Relaxed structures from a DFT study of interstitial B at the ⟨100⟩ edge dislocation in W (Im-3m)

They can include metastable forms and reference structures, such as a clean host or a free molecule. Learned potentials proposed many of the starting structures, and made any amorphous part.

The host after the guest has left (W588), relaxed in PBEsol with the first 380 atoms held:
588
Lattice="33.445 0 0 0.0809 31.2054 2.2307 0 0 8.9226" pbc="T T T"
W 2.45 0.112 2.232
W 15.821 0.064 2.232
W 5.795 0.27 2.232
W 12.425 0.322 2.232
W 9.115 0.389 2.233
W 30.802 2.045 2.232
W 17.658 2.068 2.232
W 0.664 2.185 2.232
W 3.999 2.333 2.232
W 14.274 2.309 2.232
W 7.396 2.539 2.232
W 10.779 2.627 2.232
W 22.636 4.068 2.231
W 25.859 4.076 2.231
W 19.402 4.161 2.232
W 29.096 4.163 2.231
W 16.137 4.323 2.232
W 32.348 4.284 2.231
W 2.171 4.414 2.232
W 12.809 4.541 2.233
W 5.481 4.56 2.232
W 8.957 4.834 2.232
W 21.084 6.326 2.231
W 24.266 6.288 2.231
W 27.449 6.329 2.231
W 17.896 6.437 2.232
W 30.641 6.422 2.231
W 0.392 6.541 2.232
W 14.69 6.59 2.232
W 3.595 6.667 2.232
W 11.393 6.681 2.233
W 6.807 6.814 2.232
W 22.718 8.534 2.231
W 25.854 8.534 2.232
W 19.59 8.608 2.232
W 28.993 8.598 2.231
W 16.487 8.743 2.232
W 32.126 8.707 2.232
W 1.792 8.837 2.232
W 13.454 8.913 2.232
W 4.85 8.987 2.232
W 7.802 9.185 2.233
W 10.563 9.183 2.232
W 21.205 10.814 2.231
W 24.3 10.77 2.231
W 27.401 10.803 2.231
W 18.135 10.932 2.232
W 30.495 10.9 2.231
W 0.12 11.032 2.232
W 15.109 11.109 2.232
W 3.159 11.185 2.232
W 12.132 11.34 2.232
W 6.156 11.366 2.233
W 9.147 11.52 2.232
W 22.769 13.034 2.231
W 25.846 13.027 2.231
W 19.71 13.134 2.232
W 28.918 13.105 2.231
W 31.969 13.237 2.232
W 16.683 13.304 2.232
W 1.557 13.392 2.232
W 13.679 13.516 2.232
W 4.576 13.559 2.232
W 7.603 13.698 2.233
W 10.657 13.694 2.232
W 33.437 15.603 2.232
W 15.21 15.702 2.232
W 3.022 15.76 2.233
W 6.063 15.893 2.233
W 9.124 15.944 2.233
W 12.184 15.875 2.233
W 1.46 17.969 2.232
W 4.512 18.101 2.233
W 13.72 18.072 2.232
W 7.584 18.179 2.233
W 10.661 18.172 2.233
W 2.935 20.306 2.233
W 6.028 20.403 2.233
W 9.13 20.437 2.233
W 12.224 20.392 2.233
W 4.436 22.608 2.233
W 7.576 22.673 2.232
W 10.712 22.672 2.233
W 2.789 24.784 2.233
W 5.981 24.877 2.233
W 9.164 24.918 2.233
W 12.345 24.88 2.233
W 4.334 27.044 2.233
W 7.571 27.131 2.233
W 10.794 27.138 2.233
W 2.628 29.161 2.232
W 5.926 29.295 2.233
W 12.462 29.318 2.232
W 9.198 29.371 2.233
W 0.782 0.036 4.463
W 4.119 0.189 4.463
W 14.101 0.205 4.463
W 7.46 0.346 4.463
W 10.766 0.388 4.463
W 32.454 2.115 4.462
W 15.971 2.182 4.463
W 2.324 2.257 4.463
W 5.684 2.424 4.463
W 12.457 2.529 4.462
W 9.075 2.605 4.463
W 21.022 4.102 4.462
W 24.245 4.059 4.462
W 27.475 4.113 4.462
W 17.77 4.238 4.462
W 30.719 4.221 4.462
W 0.532 4.348 4.462
W 14.488 4.428 4.463
W 3.808 4.481 4.462
W 7.179 4.674 4.463
W 10.594 4.912 4.462
W 22.674 6.297 4.462
W 25.855 6.3 4.462
W 19.489 6.374 4.462
W 29.042 6.37 4.462
W 16.29 6.512 4.463
W 32.237 6.48 4.462
W 1.988 6.603 4.462
W 5.187 6.731 4.463
W 13.061 6.655 4.463
W 8.479 6.904 4.462
W 24.284 8.525 4.462
W 21.151 8.563 4.462
W 27.423 8.559 4.462
W 30.56 8.65 4.462
W 18.032 8.67 4.462
W 0.24 8.77 4.463
W 14.951 8.826 4.463
W 3.329 8.908 4.463
W 11.968 9.009 4.462
W 6.335 9.067 4.464
W 9.197 9.36 4.463
W 22.75 10.782 4.462
W 25.85 10.777 4.462
W 28.95 10.845 4.462
W 19.666 10.865 4.462
W 16.614 11.014 4.463
W 32.033 10.962 4.462
W 1.644 11.107 4.463
W 13.614 11.212 4.463
W 4.661 11.273 4.463
W 7.637 11.475 4.463
W 10.658 11.481 4.463
W 21.236 13.073 4.462
W 27.384 13.057 4.462
W 18.192 13.211 4.462
W 30.446 13.166 4.462
W 0.043 13.313 4.463
W 15.179 13.408 4.463
W 3.068 13.475 4.463
W 6.085 13.639 4.463
W 12.176 13.619 4.463
W 9.13 13.722 4.463
W 31.923 15.524 4.463
W 16.715 15.603 4.463
W 1.507 15.683 4.463
W 4.54 15.831 4.463
W 13.7 15.797 4.463
W 7.59 15.933 4.464
W 10.656 15.926 4.463
W 2.984 18.04 4.463
W 12.194 18.133 4.463
W 6.046 18.15 4.464
W 9.123 18.187 4.464
W 1.396 20.244 4.463
W 13.764 20.341 4.463
W 4.48 20.361 4.463
W 7.579 20.429 4.463
W 10.68 20.424 4.464
W 2.869 22.557 4.463
W 6.007 22.647 4.463
W 12.279 22.643 4.463
W 9.146 22.681 4.463
W 4.387 24.836 4.464
W 7.574 24.906 4.463
W 10.756 24.91 4.463
W 2.711 26.986 4.463
W 5.955 27.093 4.463
W 9.185 27.148 4.463
W 12.408 27.104 4.463
W 0.975 29.091 4.463
W 4.28 29.231 4.463
W 14.113 29.237 4.463
W 7.566 29.345 4.463
W 10.829 29.363 4.463
W 32.647 31.17 4.463
W 2.45 0.112 6.693
W 15.821 0.064 6.694
W 5.795 0.27 6.694
W 12.425 0.322 6.694
W 9.115 0.389 6.694
W 30.802 2.045 6.693
W 17.658 2.068 6.693
W 0.664 2.185 6.693
W 3.999 2.333 6.693
W 14.274 2.309 6.694
W 7.396 2.539 6.694
W 10.779 2.627 6.694
W 22.636 4.068 6.693
W 25.859 4.076 6.693
W 19.402 4.161 6.693
W 29.096 4.163 6.693
W 16.137 4.323 6.693
W 32.348 4.284 6.693
W 2.171 4.414 6.693
W 12.809 4.541 6.694
W 5.481 4.56 6.694
W 8.957 4.834 6.694
W 21.084 6.326 6.693
W 24.266 6.288 6.693
W 27.449 6.329 6.693
W 17.896 6.437 6.693
W 30.641 6.422 6.693
W 0.392 6.541 6.693
W 14.69 6.59 6.693
W 3.595 6.667 6.693
W 11.393 6.681 6.694
W 6.807 6.814 6.693
W 22.718 8.534 6.693
W 25.854 8.534 6.693
W 19.59 8.608 6.693
W 28.993 8.598 6.693
W 16.487 8.743 6.693
W 32.126 8.707 6.693
W 1.792 8.837 6.693
W 13.454 8.913 6.693
W 4.85 8.987 6.694
W 7.802 9.185 6.694
W 10.563 9.183 6.694
W 21.205 10.814 6.693
W 24.3 10.77 6.692
W 27.401 10.803 6.693
W 18.135 10.932 6.693
W 30.495 10.9 6.693
W 0.12 11.032 6.693
W 15.109 11.109 6.693
W 3.159 11.185 6.693
W 12.132 11.34 6.693
W 6.156 11.366 6.694
W 9.147 11.52 6.694
W 22.769 13.034 6.693
W 25.846 13.027 6.693
W 19.71 13.134 6.693
W 28.918 13.105 6.693
W 31.969 13.237 6.693
W 16.683 13.304 6.693
W 1.557 13.392 6.693
W 13.679 13.516 6.694
W 4.576 13.559 6.694
W 7.603 13.698 6.694
W 10.657 13.694 6.694
W 33.437 15.603 6.694
W 15.21 15.702 6.693
W 3.022 15.76 6.694
W 6.063 15.893 6.694
W 9.124 15.944 6.694
W 12.184 15.875 6.694
W 1.46 17.969 6.694
W 4.512 18.101 6.694
W 13.72 18.072 6.694
W 7.584 18.179 6.694
W 10.661 18.172 6.694
W 2.935 20.306 6.694
W 6.028 20.403 6.694
W 9.13 20.437 6.694
W 12.224 20.392 6.694
W 4.436 22.608 6.694
W 7.576 22.673 6.694
W 10.712 22.672 6.694
W 2.789 24.784 6.694
W 5.981 24.877 6.694
W 9.164 24.918 6.694
W 12.345 24.88 6.694
W 4.334 27.044 6.694
W 7.571 27.131 6.694
W 10.794 27.138 6.694
W 2.628 29.161 6.694
W 5.926 29.295 6.694
W 12.462 29.318 6.694
W 9.198 29.371 6.694
W 0.782 0.036 8.924
W 4.119 0.189 8.924
W 14.101 0.205 8.925
W 7.46 0.346 8.925
W 10.766 0.388 8.925
W 32.454 2.115 8.924
W 15.971 2.182 8.924
W 2.324 2.257 8.924
W 5.684 2.424 8.925
W 12.457 2.529 8.924
W 9.075 2.605 8.925
W 21.022 4.102 8.924
W 24.245 4.059 8.924
W 27.475 4.113 8.924
W 17.77 4.238 8.924
W 30.719 4.221 8.924
W 0.532 4.348 8.924
W 14.488 4.428 8.925
W 3.808 4.481 8.924
W 7.179 4.674 8.924
W 10.594 4.912 8.924
W 22.674 6.297 8.924
W 25.855 6.3 8.924
W 19.489 6.374 8.924
W 29.042 6.37 8.923
W 16.29 6.512 8.924
W 32.237 6.48 8.924
W 1.988 6.603 8.924
W 5.187 6.731 8.925
W 13.061 6.655 8.925
W 8.479 6.904 8.924
W 24.284 8.525 8.924
W 21.151 8.563 8.924
W 27.423 8.559 8.924
W 30.56 8.65 8.924
W 18.032 8.67 8.924
W 0.24 8.77 8.924
W 14.951 8.826 8.924
W 3.329 8.908 8.924
W 11.968 9.009 8.924
W 6.335 9.067 8.925
W 9.196 9.36 8.925
W 22.75 10.782 8.924
W 25.85 10.777 8.924
W 28.95 10.845 8.924
W 19.666 10.865 8.924
W 16.614 11.014 8.925
W 32.033 10.962 8.924
W 1.644 11.107 8.925
W 13.614 11.212 8.924
W 4.661 11.273 8.925
W 7.637 11.475 8.925
W 10.658 11.481 8.925
W 21.236 13.073 8.924
W 27.384 13.057 8.924
W 18.192 13.211 8.924
W 30.446 13.166 8.924
W 0.043 13.313 8.925
W 15.179 13.408 8.924
W 3.068 13.475 8.924
W 6.085 13.639 8.925
W 12.176 13.619 8.925
W 9.13 13.722 8.925
W 31.923 15.524 8.924
W 16.715 15.603 8.924
W 1.507 15.683 8.924
W 4.54 15.831 8.924
W 13.7 15.797 8.924
W 7.59 15.933 8.924
W 10.656 15.926 8.924
W 2.984 18.04 8.924
W 12.194 18.133 8.924
W 6.046 18.15 8.924
W 9.123 18.187 8.924
W 1.396 20.244 8.924
W 13.764 20.341 8.924
W 4.48 20.361 8.924
W 7.579 20.429 8.924
W 10.68 20.424 8.924
W 2.869 22.557 8.924
W 6.007 22.647 8.924
W 12.279 22.643 8.924
W 9.146 22.681 8.924
W 4.387 24.836 8.924
W 7.574 24.906 8.924
W 10.756 24.91 8.924
W 2.711 26.986 8.924
W 5.955 27.093 8.924
W 9.185 27.148 8.924
W 12.408 27.104 8.924
W 0.975 29.091 8.924
W 4.28 29.231 8.924
W 14.113 29.237 8.924
W 7.566 29.345 8.924
W 10.829 29.363 8.924
W 32.647 31.17 8.924
W 24.237 1.836 2.236
W 20.967 1.901 2.235
W 27.504 1.905 2.235
W 21.248 15.332 2.227
W 24.307 15.263 2.225
W 27.369 15.311 2.227
W 30.409 15.446 2.23
W 18.221 15.504 2.231
W 22.776 17.514 2.221
W 25.831 17.505 2.218
W 28.858 17.643 2.226
W 19.754 17.69 2.226
W 31.874 17.814 2.229
W 16.749 17.902 2.23
W 24.295 19.679 2.2
W 27.285 19.83 2.214
W 21.305 19.859 2.22
W 30.277 20.019 2.227
W 18.325 20.095 2.227
W 33.312 20.175 2.231
W 15.295 20.274 2.231
W 22.886 21.999 2.198
W 25.668 21.995 2.171
W 28.592 22.216 2.226
W 19.986 22.281 2.224
W 31.641 22.37 2.231
W 1.304 22.5 2.232
W 16.945 22.462 2.231
W 13.84 22.598 2.232
W 29.836 24.537 2.237
W 18.741 24.611 2.238
W 33.038 24.667 2.233
W 15.536 24.77 2.235
W 20.651 26.649 2.239
W 27.937 26.624 2.246
W 31.255 26.792 2.235
W 1.081 26.924 2.232
W 17.305 26.882 2.236
W 14.03 27.046 2.233
W 22.624 28.619 2.244
W 19.172 28.9 2.238
W 29.414 28.86 2.239
W 32.76 29.021 2.233
W 15.776 29.137 2.233
W 24.31 30.814 2.244
W 20.995 30.914 2.24
W 27.62 30.916 2.242
W 17.607 31.144 2.233
W 30.971 31.091 2.234
W 22.012 24.45 2.256
W 26.595 24.401 2.257
W 24.3 26.311 2.321
W 25.988 28.625 2.256
W 24.303 17.489 4.449
W 22.792 19.75 4.442
W 25.802 19.733 4.442
W 24.3 21.889 4.386
W 27.103 22.146 4.444
W 21.484 22.187 4.44
W 22.604 1.851 4.466
W 25.866 1.855 4.466
W 19.314 1.979 4.465
W 29.147 1.97 4.464
W 24.307 13.019 4.461
W 22.774 15.282 4.457
W 25.84 15.273 4.456
W 19.732 15.412 4.46
W 28.891 15.373 4.459
W 21.261 17.594 4.452
W 27.347 17.566 4.451
W 30.365 17.731 4.459
W 18.253 17.799 4.459
W 33.388 17.894 4.462
W 15.239 17.996 4.462
W 28.774 19.934 4.452
W 19.823 19.991 4.454
W 31.789 20.099 4.459
W 16.818 20.192 4.46
W 30.108 22.295 4.461
W 18.484 22.375 4.462
W 33.191 22.438 4.462
W 15.4 22.537 4.463
W 20.358 24.524 4.474
W 28.249 24.471 4.471
W 31.44 24.603 4.464
W 1.192 24.728 4.463
W 17.143 24.695 4.466
W 13.942 24.834 4.463
W 26.136 26.433 4.484
W 22.507 26.458 4.488
W 29.611 26.72 4.47
W 18.972 26.778 4.47
W 32.893 26.859 4.465
W 15.667 26.97 4.465
W 24.308 28.589 4.498
W 20.915 28.745 4.471
W 27.697 28.735 4.47
W 31.096 28.949 4.464
W 17.466 29.025 4.464
W 22.658 30.841 4.47
W 25.961 30.845 4.468
W 19.313 31.022 4.467
W 29.293 31.002 4.466
W 24.309 24.364 5.191
W 22.907 22.049 6.635
W 24.236 1.837 6.699
W 20.968 1.899 6.697
W 27.503 1.904 6.696
W 21.248 15.334 6.688
W 24.307 15.263 6.685
W 27.368 15.313 6.688
W 30.408 15.446 6.691
W 18.221 15.505 6.691
W 22.777 17.519 6.678
W 25.83 17.509 6.679
W 28.856 17.645 6.685
W 19.756 17.694 6.685
W 31.874 17.814 6.691
W 16.749 17.902 6.691
W 24.295 19.702 6.663
W 27.284 19.836 6.68
W 21.308 19.867 6.676
W 30.277 20.02 6.687
W 18.325 20.097 6.688
W 33.312 20.175 6.692
W 15.295 20.274 6.693
W 25.652 22.037 6.665
W 28.592 22.219 6.686
W 19.991 22.284 6.686
W 31.642 22.37 6.692
W 1.304 22.5 6.693
W 16.946 22.462 6.692
W 13.841 22.599 6.693
W 26.633 24.41 6.721
W 29.844 24.539 6.699
W 18.736 24.615 6.7
W 33.039 24.668 6.696
W 15.535 24.77 6.695
W 27.946 26.644 6.706
W 20.64 26.671 6.718
W 31.255 26.794 6.696
W 1.081 26.924 6.694
W 17.305 26.884 6.696
W 14.03 27.046 6.694
W 22.599 28.646 6.721
W 26.017 28.656 6.703
W 19.164 28.905 6.699
W 29.422 28.866 6.697
W 32.761 29.022 6.694
W 15.775 29.138 6.695
W 24.31 30.82 6.709
W 20.991 30.916 6.701
W 27.624 30.919 6.696
W 17.604 31.146 6.695
W 30.973 31.092 6.694
W 21.986 24.469 6.751
W 24.316 26.394 6.756
W 22.605 1.851 8.929
W 25.865 1.855 8.928
W 19.314 1.978 8.925
W 29.147 1.969 8.926
W 24.307 13.019 8.922
W 22.774 15.281 8.917
W 25.84 15.272 8.917
W 19.731 15.41 8.92
W 28.891 15.373 8.92
W 24.303 17.483 8.907
W 21.258 17.587 8.915
W 27.348 17.564 8.914
W 30.365 17.73 8.919
W 18.254 17.799 8.919
W 33.388 17.894 8.923
W 15.239 17.995 8.923
W 22.78 19.723 8.899
W 25.803 19.727 8.898
W 28.778 19.93 8.913
W 19.822 19.99 8.914
W 31.789 20.1 8.921
W 16.817 20.191 8.921
W 24.243 21.845 8.887
W 27.104 22.132 8.903
W 21.473 22.182 8.902
W 30.103 22.298 8.922
W 18.48 22.374 8.922
W 33.19 22.438 8.924
W 15.399 22.537 8.924
W 24.898 24.323 8.95
W 20.348 24.523 8.946
W 28.224 24.471 8.942
W 31.435 24.605 8.925
W 1.19 24.728 8.925
W 17.141 24.694 8.926
W 13.941 24.834 8.925
W 26.224 26.533 8.945
W 29.607 26.719 8.932
W 18.969 26.778 8.934
W 32.893 26.86 8.926
W 15.666 26.969 8.926
W 20.929 28.733 8.94
W 27.731 28.77 8.938
W 31.096 28.947 8.927
W 17.465 29.025 8.928
W 22.657 30.844 8.938
W 25.962 30.847 8.937
W 19.316 31.018 8.929
W 29.302 31.009 8.929
W 22.606 26.394 8.962
W 24.315 28.581 8.95

The defect in the perfect supercell (BW252), relaxed in PBEsol with the first 48 atoms held:
253
Lattice="22.0824 0 0 11.0412 20.0759 0 0 0 8.9226" pbc="T T T"
W 7.887 2.231 0
W 7.887 6.692 0
W 6.309 8.923 0
W 9.464 8.923 0
W 14.196 11.153 0
W 23.66 11.153 0
W 15.773 13.384 0
W 18.928 13.384 0
W 22.082 13.384 0
W 17.35 15.615 0
W 20.505 15.615 0
W 18.928 17.845 0
W 7.887 0 2.231
W 7.887 4.461 2.231
W 6.309 6.692 2.231
W 9.464 6.692 2.231
W 7.887 8.923 2.231
W 11.041 8.923 2.231
W 26.814 8.923 2.231
W 12.619 11.153 2.231
W 25.237 11.153 2.231
W 17.35 13.384 2.231
W 20.505 13.384 2.231
W 18.928 15.615 2.231
W 7.887 2.231 4.461
W 7.887 6.692 4.461
W 6.309 8.923 4.461
W 9.464 8.923 4.461
W 14.196 11.153 4.461
W 23.66 11.153 4.461
W 15.773 13.384 4.461
W 18.928 13.384 4.461
W 22.082 13.384 4.461
W 17.35 15.615 4.461
W 20.505 15.615 4.461
W 18.928 17.845 4.461
W 7.887 0 6.692
W 7.887 4.461 6.692
W 6.309 6.692 6.692
W 9.464 6.692 6.692
W 7.887 8.923 6.692
W 11.041 8.923 6.692
W 26.814 8.923 6.692
W 12.619 11.153 6.692
W 25.237 11.153 6.692
W 17.35 13.384 6.692
W 20.505 13.384 6.692
W 18.928 15.615 6.692
W 3.152 -0.001 0.003
W 6.309 0 0
W 9.463 0 0
W 12.62 -0.001 0.002
W 7.887 11.148 0.006
W 11.043 11.15 0.003
W 26.813 11.149 0.003
W 9.467 13.37 0.011
W 12.623 13.377 0.006
W 25.233 13.377 0.006
W 28.388 13.37 0.011
W 11.055 15.591 0.015
W 14.2 15.612 0.005
W 23.655 15.612 0.006
W 26.8 15.591 0.013
W 29.97 15.584 0.025
W 12.627 17.838 0.011
W 15.775 17.846 0.003
W 22.08 17.845 0.004
W 25.227 17.837 0.012
W 28.354 17.772 0.029
W 31.584 17.774 0.028
W 11.04 20.056 0.02
W 26.814 20.055 0.022
W 29.967 19.8 0.282
W 4.734 -0.001 2.232
W 11.04 0 2.232
W 3.158 2.231 2.226
W 6.311 2.23 2.229
W 9.464 2.23 2.229
W 12.616 2.231 2.227
W 15.757 2.231 2.213
W 18.927 2.222 2.215
W 22.099 2.232 2.212
W 4.735 4.461 2.227
W 11.04 4.462 2.227
W 14.19 4.465 2.215
W 17.347 4.465 2.191
W 20.508 4.466 2.192
W 23.666 4.465 2.215
W 12.616 6.694 2.224
W 15.77 6.701 2.214
W 18.927 6.707 2.2
W 22.087 6.701 2.214
W 25.241 6.694 2.224
W 14.194 8.926 2.225
W 17.349 8.932 2.219
W 20.506 8.932 2.219
W 23.662 8.926 2.225
W 6.309 11.148 2.236
W 9.465 11.148 2.236
W 15.772 11.157 2.227
W 18.928 11.158 2.225
W 22.083 11.156 2.227
W 7.887 13.372 2.245
W 11.045 13.375 2.24
W 14.198 13.382 2.234
W 23.657 13.382 2.234
W 26.81 13.374 2.24
W 12.626 15.606 2.243
W 15.776 15.614 2.233
W 22.079 15.613 2.233
W 25.229 15.606 2.242
W 14.2 17.842 2.238
W 17.352 17.845 2.232
W 20.504 17.846 2.231
W 23.656 17.842 2.238
W 12.629 20.072 2.237
W 25.227 20.072 2.237
W 9.47 15.594 2.257
W 28.386 15.593 2.256
W 11.055 17.824 2.259
W 26.801 17.824 2.26
W 29.969 17.787 2.308
W 28.351 20.055 2.296
W 31.587 20.057 2.296
W 17.31 2.249 4.396
W 20.545 2.251 4.397
W 15.76 4.482 4.433
W 18.928 4.519 4.385
W 22.096 4.482 4.433
W 14.188 6.7 4.45
W 17.344 6.712 4.435
W 20.511 6.713 4.436
W 23.667 6.701 4.45
W 18.928 8.935 4.447
W 0.017 -0.001 4.479
W 3.157 0 4.465
W 6.31 0 4.463
W 9.463 0.001 4.463
W 12.615 0 4.466
W 15.756 -0.001 4.479
W 18.928 0.009 4.478
W 1.587 2.235 4.455
W 4.734 2.231 4.46
W 11.039 2.231 4.46
W 14.185 2.234 4.455
W 3.159 4.464 4.454
W 6.31 4.461 4.461
W 9.463 4.461 4.46
W 12.615 4.465 4.454
W 4.735 6.693 4.459
W 11.038 6.693 4.459
W 12.616 8.924 4.458
W 15.77 8.932 4.452
W 22.086 8.932 4.452
W 25.24 8.925 4.458
W 7.887 11.149 4.467
W 11.042 11.15 4.465
W 17.349 11.159 4.456
W 20.506 11.159 4.456
W 26.814 11.15 4.465
W 9.466 13.374 4.473
W 12.621 13.38 4.467
W 25.235 13.38 4.467
W 28.39 13.375 4.473
W 11.045 15.606 4.479
W 14.199 15.613 4.468
W 23.656 15.612 4.468
W 26.81 15.605 4.478
W 29.969 15.6 4.492
W 12.624 17.842 4.477
W 15.775 17.845 4.465
W 22.08 17.845 4.465
W 25.231 17.841 4.477
W 28.389 17.84 4.5
W 31.55 17.842 4.501
W 18.93 2.507 6.41
W 1.569 0.001 6.7
W 4.731 0.001 6.693
W 11.044 0 6.695
W 14.205 0 6.703
W 17.371 0.013 6.721
W 20.484 0.017 6.72
W 3.153 2.232 6.69
W 6.31 2.231 6.692
W 9.465 2.231 6.692
W 12.621 2.232 6.69
W 15.774 2.25 6.671
W 22.083 2.252 6.671
W 4.735 4.462 6.688
W 11.039 4.461 6.689
W 14.187 4.469 6.682
W 17.312 4.532 6.665
W 20.543 4.534 6.663
W 23.669 4.47 6.681
W 12.614 6.694 6.687
W 15.759 6.716 6.678
W 18.927 6.722 6.667
W 22.097 6.716 6.679
W 25.241 6.694 6.687
W 14.192 8.929 6.687
W 17.347 8.936 6.681
W 20.508 8.936 6.681
W 23.663 8.93 6.686
W 6.309 11.148 6.696
W 9.465 11.149 6.697
W 15.772 11.157 6.689
W 18.927 11.159 6.686
W 22.084 11.158 6.689
W 7.887 13.374 6.705
W 11.044 13.377 6.699
W 14.198 13.383 6.695
W 23.658 13.383 6.694
W 26.812 13.377 6.7
W 9.468 15.598 6.707
W 12.623 15.609 6.702
W 15.775 15.615 6.694
W 22.081 15.615 6.694
W 25.233 15.609 6.701
W 28.387 15.599 6.708
W 11.049 17.834 6.71
W 14.199 17.845 6.699
W 17.351 17.846 6.693
W 20.504 17.846 6.693
W 23.657 17.844 6.698
W 26.807 17.833 6.708
W 29.97 17.822 6.731
B 18.927 1.115 7.807
W 1.568 2.23 8.912
W 4.73 2.231 8.92
W 11.043 2.23 8.921
W 14.205 2.229 8.914
W 17.371 2.213 8.895
W 20.484 2.219 8.894
W 3.158 4.463 8.917
W 6.311 4.461 8.921
W 9.463 4.461 8.922
W 12.616 4.462 8.916
W 15.765 4.473 8.905
W 18.926 4.484 8.884
W 22.09 4.473 8.907
W 4.733 6.692 8.92
W 11.04 6.692 8.92
W 14.191 6.697 8.913
W 17.346 6.708 8.908
W 20.509 6.708 8.907
W 23.664 6.698 8.914
W 12.616 8.924 8.92
W 15.771 8.929 8.915
W 18.928 8.933 8.91
W 22.085 8.93 8.915
W 25.239 8.924 8.92
W 17.35 11.159 8.918
W 20.506 11.159 8.918
